Relaxed structures from a DFT study of these cases:
- butanethiol adsorbed on Si(100)-(2×1), with one Cl on each dimer atom
- the reaction Cl* + BuSH → SBu* + HCl (BuSH = butanethiol) on Si(100)-(2×1), with one Cl on each dimer atom
- the reaction BuSH → SBu* + H* (by S-H scission, opening one of the surface's Si-Si bonds; BuSH = butanethiol) on Si(100)-(2×1), with one Cl on each dimer atom

They can include metastable forms and reference structures, such as a clean host or a free molecule. Learned potentials proposed many of the starting structures, and made any amorphous part.

A slab (C4Cl8H26SSi56), relaxed in r2SCAN+rVV10 with the first 32 atoms held:
95
Lattice="10.8715 0 0 0 10.8715 0 0 0 32.5" pbc="T T F"
H 0.805 0.805 6.004
H 6.24 0.804 6
H 1.913 1.913 6.004
H 7.35 1.914 6
H 3.523 3.523 6.004
H 8.958 3.522 6
H 4.63 4.63 6.004
H 10.068 4.632 6
H 0.804 6.24 6
H 6.241 6.241 6.004
H 7.348 7.348 6.004
H 1.914 7.35 6
H 3.522 8.958 6
H 8.959 8.959 6.004
H 4.632 10.068 6
H 10.066 10.066 6.004
Si 0 0 6.927
Si 5.436 0 6.927
Si 2.718 2.718 6.927
Si 8.154 2.718 6.927
Si 0 5.436 6.927
Si 5.436 5.436 6.927
Si 2.718 8.154 6.927
Si 8.154 8.154 6.927
Si 4.077 1.359 8.286
Si 9.513 1.359 8.286
Si 1.359 4.077 8.286
Si 6.795 4.077 8.286
Si 4.077 6.795 8.286
Si 9.513 6.795 8.286
Si 1.359 9.513 8.286
Si 6.795 9.513 8.286
Si 8.132 0.022 9.643
Si 5.458 2.696 9.643
Si 10.85 2.74 9.643
Si 8.176 5.414 9.642
Si 2.696 5.458 9.643
Si 0.021 8.133 9.643
Si 5.414 8.176 9.643
Si 2.739 10.85 9.642
Si 1.359 1.359 10.922
Si 4.078 4.076 10.921
Si 6.796 6.795 10.921
Si 9.513 9.513 10.924
Si 6.795 1.359 11.078
Si 9.512 4.077 11.076
Si 1.359 6.795 11.076
Si 4.076 9.514 11.076
Si 0 0.002 12.246
Si 2.719 2.717 12.243
Si 5.439 5.435 12.241
Si 8.153 8.154 12.245
Si 5.435 0 12.474
Si 8.154 2.718 12.474
Si -0.001 5.437 12.472
Si 2.717 8.156 12.472
Si 9.579 1.296 13.727
Si 4.01 1.424 13.726
Si 1.421 4.008 13.72
Si 6.73 4.143 13.725
Si 4.145 6.732 13.717
Si 9.447 6.86 13.725
Si 6.858 9.447 13.725
Si 1.293 9.579 13.726
Si 2.213 0.504 14.94
Si 0.503 2.217 14.944
Si 4.931 3.222 14.937
Si 3.222 4.933 14.92
Si 7.651 5.938 14.94
Si 5.94 7.648 14.938
Si 10.362 8.662 14.935
Si 8.653 10.373 14.936
Cl 2.708 0.002 16.875
Cl 8.156 0 16.869
Cl 0.026 2.732 16.877
Cl 5.417 2.738 16.877
Cl 2.727 5.447 16.856
Cl 8.144 5.443 16.877
Cl 5.44 8.135 16.875
Cl 10.838 8.173 16.879
H 0.019 5.572 18.359
H 1.859 7.337 18.893
H 3.716 9.065 19.078
H 2.238 4.921 19.629
H 4.113 6.632 19.641
S 10.731 5.296 19.665
C 2.026 7.058 19.939
C 3.914 8.73 20.099
C 1.584 5.62 20.154
C 3.497 7.276 20.279
H 4.977 8.873 20.297
H 1.396 7.724 20.536
H 3.354 9.384 20.771
H 1.622 5.358 21.214
H 3.688 6.96 21.31

A slab (C4Cl8H26SSi56), relaxed in r2SCAN+rVV10 with the first 32 atoms held:
95
Lattice="10.8715 0 0 0 10.8715 0 0 0 32.5" pbc="T T F"
H 0.805 0.805 6.004
H 6.24 0.804 6
H 1.913 1.913 6.004
H 7.35 1.914 6
H 3.523 3.523 6.004
H 8.958 3.522 6
H 4.63 4.63 6.004
H 10.068 4.632 6
H 0.804 6.24 6
H 6.241 6.241 6.004
H 7.348 7.348 6.004
H 1.914 7.35 6
H 3.522 8.958 6
H 8.959 8.959 6.004
H 4.632 10.068 6
H 10.066 10.066 6.004
Si 0 0 6.927
Si 5.436 0 6.927
Si 2.718 2.718 6.927
Si 8.154 2.718 6.927
Si 0 5.436 6.927
Si 5.436 5.436 6.927
Si 2.718 8.154 6.927
Si 8.154 8.154 6.927
Si 4.077 1.359 8.286
Si 9.513 1.359 8.286
Si 1.359 4.077 8.286
Si 6.795 4.077 8.286
Si 4.077 6.795 8.286
Si 9.513 6.795 8.286
Si 1.359 9.513 8.286
Si 6.795 9.513 8.286
Si 8.133 0.022 9.642
Si 5.458 2.696 9.644
Si 10.85 2.739 9.642
Si 8.176 5.414 9.643
Si 2.696 5.459 9.641
Si 0.022 8.132 9.644
Si 5.414 8.176 9.641
Si 2.74 10.85 9.644
Si 1.359 1.36 10.924
Si 4.077 4.08 10.921
Si 6.793 6.796 10.92
Si 9.512 9.514 10.924
Si 6.798 1.359 11.077
Si 9.513 4.075 11.077
Si 1.359 6.794 11.077
Si 4.078 9.512 11.077
Si 0.001 0 12.247
Si 2.716 2.725 12.242
Si 5.437 5.437 12.244
Si 8.148 8.156 12.243
Si 5.44 0 12.473
Si 8.156 2.717 12.477
Si 0.001 5.432 12.473
Si 2.721 8.151 12.472
Si 9.58 1.292 13.732
Si 4.016 1.432 13.712
Si 1.425 4.012 13.732
Si 6.729 4.143 13.725
Si 4.142 6.726 13.726
Si 9.443 6.857 13.714
Si 6.86 9.448 13.732
Si 1.298 9.575 13.723
Si 2.226 0.506 14.921
Si 0.509 2.209 14.944
Si 4.932 3.223 14.938
Si 3.22 4.934 14.947
Si 7.651 5.939 14.939
Si 5.937 7.648 14.942
Si 10.369 8.647 14.924
Si 8.664 10.362 14.943
Cl 2.771 0.026 16.848
Cl 10.855 8.101 16.849
Cl 0.033 2.677 16.892
Cl 5.441 2.72 16.869
Cl 2.729 5.443 16.879
Cl 8.154 5.438 16.872
Cl 5.435 8.143 16.881
Cl 8.195 10.841 16.891
H 2.237 8.65 18.513
H 0.412 10.456 18.586
H 3.857 6.887 19.559
C 2.248 8.664 19.603
C 0.439 10.435 19.68
H 0.141 8.306 19.833
H 9.64 0.938 19.873
H 3.006 9.377 19.936
H 9.181 10.106 19.917
H 1.187 0.305 19.982
C 0.881 9.051 20.147
S 2.685 6.997 20.205
C 9.945 10.823 20.229
H 0.903 9.021 21.241
H 9.95 10.848 21.321

A slab (C4Cl8H26SSi56), relaxed in r2SCAN+rVV10 with the first 32 atoms held:
95
Lattice="10.8715 0 0 0 10.8715 0 0 0 32.5" pbc="T T F"
H 0.805 0.805 6.004
H 6.24 0.804 6
H 1.913 1.913 6.004
H 7.35 1.914 6
H 3.523 3.523 6.004
H 8.958 3.522 6
H 4.63 4.63 6.004
H 10.068 4.632 6
H 0.804 6.24 6
H 6.241 6.241 6.004
H 7.348 7.348 6.004
H 1.914 7.35 6
H 3.522 8.958 6
H 8.959 8.959 6.004
H 4.632 10.068 6
H 10.066 10.066 6.004
Si 0 0 6.927
Si 5.436 0 6.927
Si 2.718 2.718 6.927
Si 8.154 2.718 6.927
Si 0 5.436 6.927
Si 5.436 5.436 6.927
Si 2.718 8.154 6.927
Si 8.154 8.154 6.927
Si 4.077 1.359 8.286
Si 9.513 1.359 8.286
Si 1.359 4.077 8.286
Si 6.795 4.077 8.286
Si 4.077 6.795 8.286
Si 9.513 6.795 8.286
Si 1.359 9.513 8.286
Si 6.795 9.513 8.286
Si 8.132 0.023 9.642
Si 5.458 2.695 9.643
Si 10.851 2.739 9.644
Si 8.176 5.414 9.642
Si 2.697 5.457 9.642
Si 0.022 8.132 9.643
Si 5.414 8.176 9.643
Si 2.739 10.851 9.643
Si 1.36 1.359 10.926
Si 4.076 4.075 10.921
Si 6.795 6.795 10.92
Si 9.515 9.515 10.921
Si 6.795 1.359 11.077
Si 9.512 4.076 11.077
Si 1.36 6.795 11.076
Si 4.076 9.515 11.077
Si 0 0 12.249
Si 2.72 2.718 12.249
Si 5.437 5.433 12.239
Si 8.154 8.156 12.239
Si 5.435 0.002 12.475
Si 8.155 2.716 12.475
Si 0.002 5.436 12.472
Si 2.717 8.156 12.473
Si 9.578 1.293 13.73
Si 4.014 1.427 13.733
Si 1.423 4.011 13.727
Si 6.727 4.139 13.722
Si 4.144 6.729 13.715
Si 9.45 6.865 13.716
Si 6.861 9.447 13.721
Si 1.294 9.578 13.731
Si 2.218 0.502 14.944
Si 0.506 2.213 14.943
Si 4.932 3.227 14.949
Si 3.221 4.938 14.931
Si 7.657 5.937 14.921
Si 5.942 7.645 14.927
Si 10.365 8.658 14.941
Si 8.652 10.368 14.941
Cl 8.192 5.425 16.845
Cl 2.717 0.006 16.878
Cl 0.011 2.706 16.879
Cl 5.404 2.77 16.897
Cl 2.718 5.46 16.863
Cl 5.432 8.135 16.862
Cl 10.846 8.162 16.881
Cl 8.14 10.851 16.875
H 6.272 5.126 18.942
H 7.381 7.414 18.986
H 3.752 4.707 19.506
H 6.045 9.458 19.575
H 4.964 7.125 19.671
C 6.012 5.281 19.991
C 7.046 7.584 20.015
H 7.733 9.644 20.051
C 6.823 9.073 20.24
C 5.793 6.755 20.286
S 4.606 4.204 20.412
H 6.839 4.888 20.589
H 7.856 7.229 20.662
H 5.482 6.877 21.328
H 6.507 9.274 21.266

A slab (C4Cl8H26SSi56), relaxed in r2SCAN+rVV10 with the first 32 atoms held:
95
Lattice="10.8715 0 0 0 10.8715 0 0 0 32.5" pbc="T T F"
H 0.805 0.805 6.004
H 6.24 0.804 6
H 1.913 1.913 6.004
H 7.35 1.914 6
H 3.523 3.523 6.004
H 8.958 3.522 6
H 4.63 4.63 6.004
H 10.068 4.632 6
H 0.804 6.24 6
H 6.241 6.241 6.004
H 7.348 7.348 6.004
H 1.914 7.35 6
H 3.522 8.958 6
H 8.959 8.959 6.004
H 4.632 10.068 6
H 10.066 10.066 6.004
Si 0 0 6.927
Si 5.436 0 6.927
Si 2.718 2.718 6.927
Si 8.154 2.718 6.927
Si 0 5.436 6.927
Si 5.436 5.436 6.927
Si 2.718 8.154 6.927
Si 8.154 8.154 6.927
Si 4.077 1.359 8.286
Si 9.513 1.359 8.286
Si 1.359 4.077 8.286
Si 6.795 4.077 8.286
Si 4.077 6.795 8.286
Si 9.513 6.795 8.286
Si 1.359 9.513 8.286
Si 6.795 9.513 8.286
Si 8.132 0.022 9.643
Si 5.458 2.696 9.643
Si 10.85 2.74 9.642
Si 8.176 5.414 9.643
Si 2.696 5.458 9.642
Si 0.022 8.132 9.643
Si 5.415 8.176 9.642
Si 2.74 10.85 9.643
Si 1.359 1.36 10.921
Si 4.075 4.077 10.922
Si 6.794 6.795 10.923
Si 9.512 9.513 10.923
Si 6.795 1.358 11.077
Si 9.513 4.076 11.077
Si 1.36 6.795 11.077
Si 4.078 9.513 11.077
Si -0.001 0.004 12.243
Si 2.718 2.717 12.245
Si 5.433 5.436 12.243
Si 8.153 8.154 12.245
Si 5.436 0 12.476
Si 8.154 2.717 12.473
Si 0.002 5.433 12.473
Si 2.721 8.153 12.473
Si 9.58 1.296 13.728
Si 4.011 1.425 13.726
Si 1.427 4.011 13.727
Si 6.726 4.14 13.719
Si 4.141 6.728 13.728
Si 9.447 6.856 13.721
Si 6.86 9.447 13.728
Si 1.297 9.582 13.718
Si 2.214 0.504 14.94
Si 0.504 2.218 14.944
Si 4.933 3.221 14.939
Si 3.221 4.932 14.945
Si 7.65 5.934 14.931
Si 5.941 7.646 14.938
Si 10.371 8.658 14.921
Si 8.661 10.367 14.937
Cl 2.713 0.001 16.873
Cl 0.005 2.716 16.879
Cl 5.438 2.718 16.87
Cl 2.709 5.417 16.877
Cl 8.147 5.42 16.862
Cl 5.452 8.13 16.879
Cl 0.016 8.17 16.858
Cl 8.183 10.844 16.883
H 10.715 5.632 18.319
H 8.847 7.408 18.91
H 7.067 9.23 19.186
S 0.076 5.42 19.625
H 0.364 7.81 19.708
H 9.48 9.629 19.803
C 9.102 7.52 19.969
C 10.549 7.108 20.187
C 7.383 9.359 20.223
C 8.843 8.962 20.395
H 8.445 6.838 20.518
H 7.214 10.401 20.498
H 6.733 8.739 20.845
H 10.793 7.103 21.252
H 9.145 9.096 21.439

A slab (C4Cl8H26SSi56), relaxed in r2SCAN+rVV10 with the first 32 atoms held:
95
Lattice="10.8715 0 0 0 10.8715 0 0 0 32.5" pbc="T T F"
H 0.805 0.805 6.004
H 6.24 0.804 6
H 1.913 1.913 6.004
H 7.35 1.914 6
H 3.523 3.523 6.004
H 8.958 3.522 6
H 4.63 4.63 6.004
H 10.068 4.632 6
H 0.804 6.24 6
H 6.241 6.241 6.004
H 7.348 7.348 6.004
H 1.914 7.35 6
H 3.522 8.958 6
H 8.959 8.959 6.004
H 4.632 10.068 6
H 10.066 10.066 6.004
Si 0 0 6.927
Si 5.436 0 6.927
Si 2.718 2.718 6.927
Si 8.154 2.718 6.927
Si 0 5.436 6.927
Si 5.436 5.436 6.927
Si 2.718 8.154 6.927
Si 8.154 8.154 6.927
Si 4.077 1.359 8.286
Si 9.513 1.359 8.286
Si 1.359 4.077 8.286
Si 6.795 4.077 8.286
Si 4.077 6.795 8.286
Si 9.513 6.795 8.286
Si 1.359 9.513 8.286
Si 6.795 9.513 8.286
Si 8.132 0.022 9.643
Si 5.457 2.696 9.643
Si 10.85 2.74 9.642
Si 8.176 5.414 9.643
Si 2.696 5.458 9.642
Si 0.022 8.132 9.643
Si 5.415 8.176 9.642
Si 2.74 10.85 9.643
Si 1.359 1.36 10.922
Si 4.075 4.077 10.922
Si 6.795 6.795 10.922
Si 9.512 9.513 10.923
Si 6.795 1.358 11.077
Si 9.513 4.076 11.077
Si 1.36 6.795 11.077
Si 4.078 9.513 11.077
Si 0 0.002 12.243
Si 2.718 2.718 12.246
Si 5.434 5.436 12.242
Si 8.153 8.154 12.245
Si 5.436 0 12.476
Si 8.154 2.716 12.473
Si 0.001 5.435 12.473
Si 2.72 8.154 12.472
Si 9.578 1.293 13.726
Si 4.011 1.425 13.727
Si 1.424 4.013 13.728
Si 6.726 4.14 13.719
Si 4.144 6.731 13.724
Si 9.447 6.857 13.722
Si 6.861 9.446 13.728
Si 1.296 9.58 13.72
Si 2.214 0.503 14.94
Si 0.503 2.215 14.939
Si 4.932 3.221 14.94
Si 3.224 4.935 14.936
Si 7.649 5.934 14.932
Si 5.941 7.648 14.941
Si 10.372 8.656 14.928
Si 8.661 10.366 14.94
Cl 2.706 0.006 16.875
Cl 0.001 2.707 16.876
Cl 5.423 2.727 16.875
Cl 2.743 5.437 16.876
Cl 8.14 5.414 16.862
Cl 5.455 8.139 16.88
Cl 0.014 8.155 16.86
Cl 8.176 10.853 16.88
H 8.248 7.997 18.562
H 10.07 6.212 18.893
H 1.08 4.389 18.962
C 8.242 8.11 19.648
H 10.343 8.556 19.803
H 7.898 9.121 19.874
C 10.102 6.42 19.968
H 1.354 6.848 19.983
H 7.507 7.407 20.048
C 9.625 7.846 20.228
S 1.215 4.46 20.295
H 9.419 5.706 20.44
C 0.642 6.18 20.473
H 9.618 8.03 21.308
H 0.708 6.374 21.547

A slab (C4Cl8H26SSi56), relaxed in r2SCAN+rVV10 with the first 32 atoms held:
95
Lattice="10.8715 0 0 0 10.8715 0 0 0 32.5" pbc="T T F"
H 0.805 0.805 6.004
H 6.24 0.804 6
H 1.913 1.913 6.004
H 7.35 1.914 6
H 3.523 3.523 6.004
H 8.958 3.522 6
H 4.63 4.63 6.004
H 10.068 4.632 6
H 0.804 6.24 6
H 6.241 6.241 6.004
H 7.348 7.348 6.004
H 1.914 7.35 6
H 3.522 8.958 6
H 8.959 8.959 6.004
H 4.632 10.068 6
H 10.066 10.066 6.004
Si 0 0 6.927
Si 5.436 0 6.927
Si 2.718 2.718 6.927
Si 8.154 2.718 6.927
Si 0 5.436 6.927
Si 5.436 5.436 6.927
Si 2.718 8.154 6.927
Si 8.154 8.154 6.927
Si 4.077 1.359 8.286
Si 9.513 1.359 8.286
Si 1.359 4.077 8.286
Si 6.795 4.077 8.286
Si 4.077 6.795 8.286
Si 9.513 6.795 8.286
Si 1.359 9.513 8.286
Si 6.795 9.513 8.286
Si 8.132 0.022 9.644
Si 5.456 2.696 9.642
Si 10.85 2.739 9.644
Si 8.177 5.414 9.641
Si 2.696 5.458 9.644
Si 0.022 8.132 9.641
Si 5.414 8.176 9.644
Si 2.74 10.851 9.642
Si 1.36 1.359 10.925
Si 4.077 4.077 10.923
Si 6.798 6.795 10.92
Si 9.514 9.511 10.921
Si 6.792 1.36 11.077
Si 9.511 4.078 11.077
Si 1.359 6.796 11.077
Si 4.076 9.516 11.077
Si 2.718 2.719 12.248
Si 5.442 5.435 12.241
Si 8.154 8.154 12.244
Si 0.003 10.866 12.244
Si 5.434 0.003 12.477
Si 8.15 2.719 12.473
Si 10.869 5.439 12.473
Si 2.716 8.158 12.472
Si 9.574 1.289 13.713
Si 4.009 1.425 13.733
Si 1.42 4.016 13.723
Si 6.73 4.144 13.731
Si 4.148 6.734 13.711
Si 9.446 6.862 13.727
Si 6.861 9.447 13.724
Si 1.294 9.578 13.734
Si 2.209 0.509 14.947
Si 0.494 2.212 14.922
Si 4.925 3.229 14.941
Si 3.221 4.945 14.921
Si 7.651 5.942 14.945
Si 5.938 7.653 14.938
Si 10.367 8.656 14.946
Si 8.656 10.369 14.938
Cl 2.734 5.489 16.845
Cl 8.148 0.001 16.868
Cl 2.674 0.068 16.901
Cl 10.83 2.688 16.853
Cl 5.404 2.757 16.891
Cl 8.156 5.451 16.881
Cl 5.431 8.16 16.867
Cl 10.858 8.156 16.881
H 2.4 2.982 18.491
H 0.566 4.794 18.596
H 4.221 1.46 19.53
C 2.505 3.129 19.567
H 3.225 3.931 19.738
C 0.609 4.806 19.689
H 9.716 6.062 19.87
H 0.446 2.672 19.968
H 9.383 4.331 19.957
H 1.303 5.609 19.959
C 1.16 3.473 20.189
C 10.095 5.109 20.243
S 3.136 1.586 20.312
H 1.258 3.507 21.279
H 10.107 5.159 21.334

A slab (C4Cl7H25SSi56), relaxed in r2SCAN+rVV10 with the first 32 atoms held:
93
Lattice="10.8715 0 0 0 10.8715 0 0 0 32.5" pbc="T T F"
H 0.805 0.805 6.004
H 6.24 0.804 6
H 1.913 1.913 6.004
H 7.35 1.914 6
H 3.523 3.523 6.004
H 8.958 3.522 6
H 4.63 4.63 6.004
H 10.068 4.632 6
H 0.804 6.24 6
H 6.241 6.241 6.004
H 1.914 7.35 6
H 7.348 7.348 6.004
H 3.522 8.958 6
H 8.959 8.959 6.004
H 4.632 10.068 6
H 10.066 10.066 6.004
Si 0 0 6.927
Si 5.436 0 6.927
Si 2.718 2.718 6.927
Si 8.154 2.718 6.927
Si 0 5.436 6.927
Si 5.436 5.436 6.927
Si 2.718 8.154 6.927
Si 8.154 8.154 6.927
Si 4.077 1.359 8.286
Si 9.513 1.359 8.286
Si 1.359 4.077 8.286
Si 6.795 4.077 8.286
Si 4.077 6.795 8.286
Si 9.513 6.795 8.286
Si 1.359 9.513 8.286
Si 6.795 9.513 8.286
Si 8.128 0.027 9.639
Si 5.458 2.697 9.646
Si 10.846 2.741 9.641
Si 8.174 5.415 9.644
Si 2.703 5.453 9.644
Si 0.023 8.131 9.642
Si 5.414 8.174 9.644
Si 2.739 10.85 9.641
Si 1.355 1.359 10.916
Si 4.08 4.074 10.934
Si 6.789 6.789 10.928
Si 9.508 9.517 10.911
Si 6.797 1.362 11.082
Si 9.509 4.075 11.078
Si 1.366 6.792 11.072
Si 4.081 9.517 11.076
Si 10.864 0.002 12.233
Si 2.711 2.709 12.244
Si 8.148 8.165 12.232
Si 5.444 5.426 12.267
Si 5.435 0.006 12.479
Si 8.151 2.721 12.486
Si 0.007 5.431 12.463
Si 2.724 8.153 12.466
Si 9.582 1.294 13.726
Si 4.013 1.434 13.729
Si 1.426 4.008 13.724
Si 4.143 6.734 13.731
Si 9.459 6.873 13.689
Si 6.862 9.452 13.73
Si 1.294 9.581 13.699
Si 6.729 4.13 13.765
Si 2.216 0.488 14.93
Si 0.513 2.206 14.94
Si 3.221 4.935 14.934
Si 7.681 5.952 14.91
Si 5.952 7.644 14.937
Si 10.378 8.657 14.919
Si 8.668 10.364 14.937
Si 4.92 3.21 14.99
Cl 8.32 5.541 16.833
S 5.164 2.37 16.913
Cl 0.015 2.686 16.883
Cl 2.647 5.458 16.854
Cl 5.475 8.106 16.892
Cl 0.006 8.158 16.854
Cl 2.64 10.746 16.851
Cl 8.198 10.835 16.888
H 5.34 4.699 17.581
C 5.655 3.754 18.025
H 6.742 3.748 18.08
H 7.363 1.886 19.247
H 3.937 3.656 19.305
C 5.023 3.561 19.394
H 4.929 1.411 19.503
H 5.369 4.391 20.022
C 5.376 2.236 20.069
C 6.874 2.002 20.216
H 7.355 2.836 20.735
H 7.074 1.095 20.788
H 4.9 2.218 21.053

A slab (C4Cl7H25SSi56), relaxed in r2SCAN+rVV10 with the first 32 atoms held:
93
Lattice="10.8715 0 0 0 10.8715 0 0 0 32.5" pbc="T T F"
H 0.805 0.805 6.004
H 6.24 0.804 6
H 1.913 1.913 6.004
H 7.35 1.914 6
H 3.523 3.523 6.004
H 8.958 3.522 6
H 4.63 4.63 6.004
H 10.068 4.632 6
H 0.804 6.24 6
H 6.241 6.241 6.004
H 7.348 7.348 6.004
H 1.914 7.35 6
H 3.522 8.958 6
H 8.959 8.959 6.004
H 4.632 10.068 6
H 10.066 10.066 6.004
Si 0 0 6.927
Si 5.436 0 6.927
Si 2.718 2.718 6.927
Si 8.154 2.718 6.927
Si 0 5.436 6.927
Si 5.436 5.436 6.927
Si 2.718 8.154 6.927
Si 8.154 8.154 6.927
Si 4.077 1.359 8.286
Si 9.513 1.359 8.286
Si 1.359 4.077 8.286
Si 6.795 4.077 8.286
Si 4.077 6.795 8.286
Si 9.513 6.795 8.286
Si 1.359 9.513 8.286
Si 6.795 9.513 8.286
Si 8.128 0.028 9.639
Si 5.458 2.696 9.646
Si 10.846 2.741 9.641
Si 8.174 5.415 9.644
Si 2.704 5.452 9.644
Si 0.023 8.131 9.642
Si 5.415 8.174 9.645
Si 2.74 10.849 9.641
Si 1.355 1.358 10.915
Si 4.081 4.073 10.934
Si 6.789 6.788 10.928
Si 9.507 9.518 10.91
Si 6.796 1.362 11.083
Si 9.506 4.074 11.078
Si 1.367 6.792 11.07
Si 4.082 9.517 11.077
Si 10.864 0.002 12.232
Si 2.713 2.707 12.242
Si 8.148 8.166 12.231
Si 5.445 5.424 12.268
Si 5.434 0.008 12.482
Si 8.148 2.722 12.489
Si 0.007 5.43 12.459
Si 2.726 8.152 12.466
Si 9.582 1.293 13.725
Si 4.014 1.439 13.734
Si 1.425 4.006 13.717
Si 4.146 6.732 13.732
Si 9.461 6.874 13.684
Si 6.861 9.451 13.731
Si 1.296 9.581 13.696
Si 6.726 4.131 13.772
Si 2.216 0.486 14.928
Si 0.514 2.205 14.936
Si 3.213 4.937 14.933
Si 7.687 5.954 14.907
Si 5.954 7.643 14.94
Si 10.381 8.656 14.915
Si 8.671 10.36 14.933
Si 4.916 3.214 15.006
Cl 2.59 5.489 16.83
Cl 8.346 5.536 16.825
Cl 2.622 10.735 16.849
S 5.184 2.329 16.909
Cl 0.024 2.685 16.881
Cl 5.477 8.102 16.895
Cl 10.87 8.16 16.853
Cl 8.214 10.822 16.888
H 6.541 4.104 17.82
H 4.813 4.448 18.003
C 5.579 3.68 18.093
H 8.213 2.742 18.373
H 6.431 1.15 19.105
C 8.083 2.494 19.428
C 5.607 3.102 19.502
H 8.814 1.719 19.665
C 6.665 2.023 19.724
H 4.617 2.711 19.752
H 8.334 3.383 20.014
H 5.798 3.942 20.18
H 6.596 1.685 20.762

A slab (Cl8H16Si56), relaxed in r2SCAN+rVV10 with the first 32 atoms held:
80
Lattice="10.8715 0 0 0 10.8715 0 0 0 32.5" pbc="T T F"
H 0.805 0.805 6.004
H 6.24 0.804 6
H 1.913 1.913 6.004
H 7.35 1.914 6
H 3.523 3.523 6.004
H 8.958 3.522 6
H 4.63 4.63 6.004
H 10.068 4.632 6
H 0.804 6.24 6
H 6.241 6.241 6.004
H 7.348 7.348 6.004
H 1.914 7.35 6
H 3.522 8.958 6
H 8.959 8.959 6.004
H 4.632 10.068 6
H 10.066 10.066 6.004
Si 0 0 6.927
Si 5.436 0 6.927
Si 2.718 2.718 6.927
Si 8.154 2.718 6.927
Si 0 5.436 6.927
Si 5.436 5.436 6.927
Si 2.718 8.154 6.927
Si 8.154 8.154 6.927
Si 4.077 1.359 8.286
Si 9.513 1.359 8.286
Si 1.359 4.077 8.286
Si 6.795 4.077 8.286
Si 4.077 6.795 8.286
Si 9.513 6.795 8.286
Si 1.359 9.513 8.286
Si 6.795 9.513 8.286
Si 8.132 0.022 9.643
Si 5.458 2.696 9.643
Si 10.85 2.74 9.643
Si 8.176 5.414 9.643
Si 2.696 5.458 9.643
Si 0.022 8.132 9.643
Si 5.414 8.176 9.643
Si 2.74 10.85 9.643
Si 1.359 1.359 10.922
Si 4.077 4.077 10.922
Si 6.795 6.795 10.922
Si 9.513 9.513 10.922
Si 6.795 1.359 11.077
Si 9.513 4.077 11.077
Si 1.359 6.795 11.077
Si 4.077 9.513 11.077
Si 0 0 12.244
Si 2.718 2.718 12.244
Si 5.436 5.436 12.244
Si 8.153 8.154 12.244
Si 5.436 0.001 12.474
Si 8.154 2.718 12.474
Si 0 5.436 12.474
Si 2.718 8.154 12.474
Si 9.578 1.294 13.724
Si 4.011 1.425 13.724
Si 1.424 4.012 13.724
Si 6.729 4.143 13.724
Si 4.142 6.729 13.724
Si 9.447 6.861 13.724
Si 6.86 9.447 13.724
Si 1.293 9.578 13.725
Si 2.214 0.504 14.937
Si 0.503 2.215 14.937
Si 4.932 3.222 14.937
Si 3.221 4.932 14.937
Si 7.65 5.94 14.937
Si 5.939 7.65 14.937
Si 10.368 8.657 14.937
Si 8.657 10.368 14.937
Cl 2.711 0.007 16.872
Cl 0.007 2.711 16.873
Cl 5.43 2.724 16.872
Cl 2.724 5.429 16.872
Cl 8.147 5.443 16.872
Cl 5.442 8.147 16.872
Cl 10.864 8.16 16.872
Cl 8.16 10.866 16.872

A slab (C4Cl8H26SSi56), relaxed in r2SCAN+rVV10 with the first 32 atoms held:
95
Lattice="10.8715 0 0 0 10.8715 0 0 0 32.5" pbc="T T F"
H 0.805 0.805 6.004
H 6.24 0.804 6
H 1.913 1.913 6.004
H 7.35 1.914 6
H 3.523 3.523 6.004
H 8.958 3.522 6
H 4.63 4.63 6.004
H 10.068 4.632 6
H 0.804 6.24 6
H 6.241 6.241 6.004
H 7.348 7.348 6.004
H 1.914 7.35 6
H 3.522 8.958 6
H 8.959 8.959 6.004
H 4.632 10.068 6
H 10.066 10.066 6.004
Si 0 0 6.927
Si 5.436 0 6.927
Si 2.718 2.718 6.927
Si 8.154 2.718 6.927
Si 0 5.436 6.927
Si 5.436 5.436 6.927
Si 2.718 8.154 6.927
Si 8.154 8.154 6.927
Si 4.077 1.359 8.286
Si 9.513 1.359 8.286
Si 1.359 4.077 8.286
Si 6.795 4.077 8.286
Si 4.077 6.795 8.286
Si 9.513 6.795 8.286
Si 1.359 9.513 8.286
Si 6.795 9.513 8.286
Si 8.128 0.027 9.648
Si 10.857 2.73 9.642
Si 8.165 5.412 9.64
Si 2.697 5.456 9.641
Si 0.017 8.137 9.64
Si 5.424 8.167 9.639
Si 2.741 10.865 9.639
Si 5.46 2.694 9.652
Si 1.376 1.371 10.944
Si 4.075 4.078 10.929
Si 6.785 6.779 10.941
Si 9.51 9.517 10.925
Si 4.111 9.544 11.042
Si 6.796 1.361 11.098
Si 9.481 4.042 11.052
Si 1.357 6.796 11.062
Si 0.001 0.009 12.245
Si 8.148 8.152 12.244
Si 2.739 2.734 12.285
Si 5.416 5.423 12.278
Si 10.829 5.412 12.404
Si 2.736 8.206 12.395
Si 8.146 2.71 12.514
Si 5.448 10.87 12.501
Si 1.339 4.011 13.683
Si 4.143 6.835 13.666
Si 9.442 6.819 13.678
Si 1.328 9.58 13.68
Si 9.58 1.256 13.766
Si 4.023 1.427 13.766
Si 6.699 4.137 13.774
Si 6.902 9.45 13.763
Si 2.212 0.492 14.939
Si 2.918 5.259 14.854
Si 7.654 5.94 14.937
Si 5.95 7.66 14.947
Si 10.463 8.555 14.86
Si 0.499 2.205 14.956
H 4.006 4.222 14.967
Si 8.787 10.24 14.966
Si 5.343 2.787 15.194
Cl 6.838 1.454 15.757
Cl 2.375 5.835 16.729
Cl 0.074 8.061 16.795
Cl 0.013 2.716 16.893
Cl 8.193 5.457 16.866
Cl 5.44 8.132 16.888
Cl 2.684 10.804 16.871
Cl 8.646 10.371 17.037
S 4.598 3.377 17.112
H 6.164 1.801 18.096
C 5.205 2.215 18.396
H 4.48 1.404 18.45
H 7.957 2.928 18.617
H 6.277 4.748 19.03
C 7.827 3.365 19.609
C 5.313 2.953 19.726
H 8.607 4.118 19.73
C 6.443 3.978 19.789
H 4.357 3.432 19.959
H 8.008 2.578 20.347
H 5.472 2.188 20.495
H 6.391 4.485 20.757
